Relaxed surfaces of Ag2ZnSnTe3S (Cm)

Miller indices refer to the conventional cell with roughly a = 8.6 Å, b = 8.8 Å, c = 7.7 Å, beta = 123.6°. A slab's termination, or an adsorbate's site, needn't be the most stable one. Unless it was free, the lattice is the bulk crystal's, which may come from another functional.

A (001) slab (4 Ag, 2 S, 2 Sn, 6 Te and 2 Zn atoms), relaxed in r2SCAN+rVV10 with the first 8 atoms held:
16
Lattice="6.037 0 0 -0.1679 6.0347 0 0 0 25.3773" pbc="T T F"
S 5.838 6.003 10.191
Te 2.965 3.049 10.427
Ag 4.668 1.344 11.799
Ag 1.214 4.704 11.799
Te 2.96 0.088 13.578
Te 0.006 2.961 13.578
Zn 1.567 1.611 15.242
Sn 4.344 4.466 15.16
Te 5.862 3.036 7.176
Te 2.872 5.944 7.176
Sn 1.396 1.435 8.746
Zn 4.474 4.6 8.787
Ag 4.227 1.047 16.041
Ag 0.929 4.255 16.041
S 3.024 3.11 16.723
Te 0.456 0.469 17.342

A (010) slab (6 Ag, 3 S, 3 Sn, 9 Te and 3 Zn atoms), relaxed in r2SCAN+rVV10 with the first 8 atoms held:
24
Lattice="7.6277 0 0 -3.0112 7.0393 0 0 0 25.4649" pbc="T T F"
Ag 2.298 3.516 11.528
Te 2.624 0.769 11.67
Te 4.932 4.289 11.877
Ag 4.606 7.036 12.019
S 6.302 0.923 13.937
Zn -1.37 3.276 13.937
Te 1.131 4.239 13.937
Sn 0.993 7.03 13.937
Te 3.125 0.668 7.137
Te 4.782 4.423 7.423
Ag 0.746 0.059 8.064
Ag 2.49 2.981 8.314
Zn 0.85 6.819 9.453
Sn -1.381 3.555 9.563
S 0.935 4.442 9.576
Te 6.377 0.774 9.687
Ag 7.55 0.044 15.997
Te 5.006 4.339 15.966
Te 2.637 0.816 16.225
Ag 2.39 3.605 16.381
Zn 1.412 6.597 17.779
S 1.075 4.438 18.316
Te 6.562 0.821 18.453
Sn -1.364 3.735 18.52
